Relaxed structures: R3m NiS(02-21) on I4/mmm Mn2Au(001)

2 cells of NiS(02-21) on 6 of Mn2Au(001), with [01-1-4] along [010]; the film is strained by +4.7% and −3.7% in the plane and +0.4% along its normal. The learned potential PET-MAD placed the film on the substrate, for up to three pairs of terminations. DFT then relaxed up to 6 Å on each side of the interface, with the rest of the substrate held and the rest of the film rigid, and the same atoms of each slab alone.

The interface (18 Au, 36 Mn, 30 Ni and 30 S atoms), relaxed in r2SCAN+rVV10:
114
Lattice="6.6124 0 0 0 9.9185 0 0 0 38.4" pbc="T T F"
Au 1.653 1.653 7.183
Au 4.959 1.653 7.183
Au 1.653 4.959 7.183
Au 4.959 4.959 7.183
Au 1.653 8.265 7.183
Au 4.959 8.265 7.183
Mn 0 0 8.609
Mn 3.306 0 8.609
Mn 0 3.306 8.609
Mn 3.306 3.306 8.609
Mn 0 6.612 8.609
Mn 3.306 6.612 8.609
Mn 1.653 1.653 9.983
Mn 4.959 1.653 9.983
Mn 1.653 4.959 9.983
Mn 4.959 4.959 9.983
Mn 1.653 8.265 9.983
Mn 4.959 8.265 9.983
Au 0 0 11.409
Au 3.306 0 11.409
Au 0 3.306 11.409
Au 3.306 3.306 11.409
Au 0 6.612 11.409
Au 3.306 6.612 11.409
Mn 1.653 1.653 12.836
Mn 4.959 1.653 12.836
Mn 1.653 4.959 12.836
Mn 4.959 4.959 12.836
Mn 1.653 8.265 12.836
Mn 4.959 8.265 12.836
Mn 3.302 0.001 14.2
Mn 6.609 0.001 14.193
Mn 3.303 3.305 14.197
Mn 6.608 3.309 14.193
Mn 3.303 6.615 14.197
Mn 6.608 6.611 14.193
Au 1.645 1.658 15.613
Au 4.953 1.658 15.611
Au 1.652 4.961 15.6
Au 4.945 4.961 15.615
Au 1.645 8.263 15.613
Au 4.953 8.263 15.611
Mn 3.295 0.002 16.972
Mn 6.603 0.002 16.994
Mn 3.291 3.304 16.991
Mn 6.602 3.315 17
Mn 3.29 6.618 16.991
Mn 6.602 6.607 17
Mn 1.526 1.657 18.449
Mn 5.083 1.683 18.433
Mn 1.556 4.961 18.377
Mn 5.052 4.962 18.449
Mn 5.082 8.241 18.434
Mn 1.525 8.267 18.449
S 3.543 0.003 19.306
S 3.514 3.26 19.359
S 3.512 6.663 19.36
Ni 6.501 0.003 19.486
Ni 6.565 3.332 19.519
Ni 6.565 6.592 19.519
S 0.823 4.962 20.595
S 0.639 1.628 20.655
Ni 3.083 4.96 20.727
S 0.636 8.296 20.655
Ni 2.882 1.557 20.776
Ni 2.879 8.368 20.773
Ni 5.736 4.965 22.001
Ni 2.309 0.003 22.592
S 3.74 4.965 22.769
S 3.489 1.783 22.878
S 3.489 8.141 22.872
S 0.097 3.376 23.194
S 0.098 6.554 23.196
Ni 5.616 1.463 23.537
Ni 2.333 3.541 23.542
Ni 2.334 6.387 23.545
Ni 5.614 8.466 23.534
S 0.624 0.004 23.916
Ni 3.882 0.009 24.678
Ni 0.542 4.965 24.735
S 1.746 3.299 25.644
S 5.052 8.258 25.644
S 5.062 1.67 25.651
S 1.756 6.629 25.651
Ni 0.665 1.312 25.962
Ni 3.963 3.666 25.959
Ni 3.971 6.271 25.962
Ni 0.657 8.626 25.959
S 2.371 0.005 26.485
S 5.678 4.964 26.485
Ni 5.578 0.007 27.208
Ni 2.272 4.966 27.208
S 0.202 1.649 28.134
S 3.506 3.322 28.13
S 3.508 6.608 28.134
S 0.2 8.281 28.13
Ni 2.397 1.352 28.488
Ni 5.703 3.621 28.485
Ni 5.703 6.311 28.488
Ni 2.397 8.58 28.485
S 4.09 0.007 28.836
S 0.784 4.966 28.836
Ni 0.761 0.007 29.8
Ni 4.067 4.966 29.8
Ni 4.239 1.298 30.614
Ni 0.935 3.672 30.613
Ni 0.933 6.257 30.614
Ni 4.241 8.631 30.613
S 1.994 1.73 30.685
S 5.3 3.237 30.679
S 5.3 6.69 30.685
S 1.993 8.197 30.679
S 5.787 0.007 31.3
S 2.481 4.966 31.3

The strained slab of R3m NiS(02-21) alone (30 Ni and 30 S atoms), relaxed in r2SCAN+rVV10:
60
Lattice="6.6124 0 0 0 9.9185 0 0 0 25.6" pbc="T T F"
S 5.422 2.073 7.116
S 2.116 7.033 7.115
S 1.892 0.591 7.693
S 5.198 5.55 7.692
Ni 4.221 3.614 7.892
Ni 0.915 8.573 7.893
Ni 0.714 2.392 8.076
Ni 4.02 7.35 8.077
Ni 4.121 0.936 8.383
S 2.159 4.017 8.38
Ni 0.815 5.896 8.382
S 5.465 8.976 8.38
Ni 5.564 4.85 9.734
Ni 2.258 9.81 9.735
S 0.027 2.991 10.069
S 3.332 7.951 10.069
S 3.412 1.592 10.342
S 0.106 6.551 10.342
Ni 2.128 3.544 10.614
Ni 5.434 8.503 10.613
Ni 5.526 1.264 10.756
Ni 2.219 6.223 10.756
S 3.894 4.82 11.134
S 0.588 9.779 11.134
Ni 3.801 0.044 11.962
Ni 0.495 5.003 11.963
S 5.025 1.664 12.841
S 1.709 3.294 12.834
S 1.719 6.623 12.841
S 5.015 8.253 12.834
Ni 3.926 3.661 13.149
Ni 0.62 8.62 13.149
Ni 0.628 1.306 13.152
Ni 3.934 6.266 13.152
S 2.334 -0.001 13.675
S 5.641 4.959 13.675
Ni 5.541 0.002 14.398
Ni 2.235 4.961 14.398
S 0.165 1.643 15.324
S 3.469 3.317 15.32
S 3.471 6.603 15.324
S 0.163 8.276 15.32
Ni 2.36 1.347 15.678
Ni 5.666 3.615 15.675
Ni 5.666 6.306 15.678
Ni 2.36 8.575 15.675
S 4.053 0.001 16.026
S 0.747 4.96 16.026
Ni 0.724 0.001 16.991
Ni 4.03 4.96 16.991
Ni 4.202 1.293 17.804
Ni 0.898 3.666 17.803
Ni 0.896 6.252 17.804
Ni 4.204 8.625 17.803
S 1.957 1.725 17.875
S 5.263 3.232 17.869
S 5.263 6.684 17.875
S 1.957 8.191 17.869
S 5.75 0.001 18.49
S 2.444 4.96 18.49
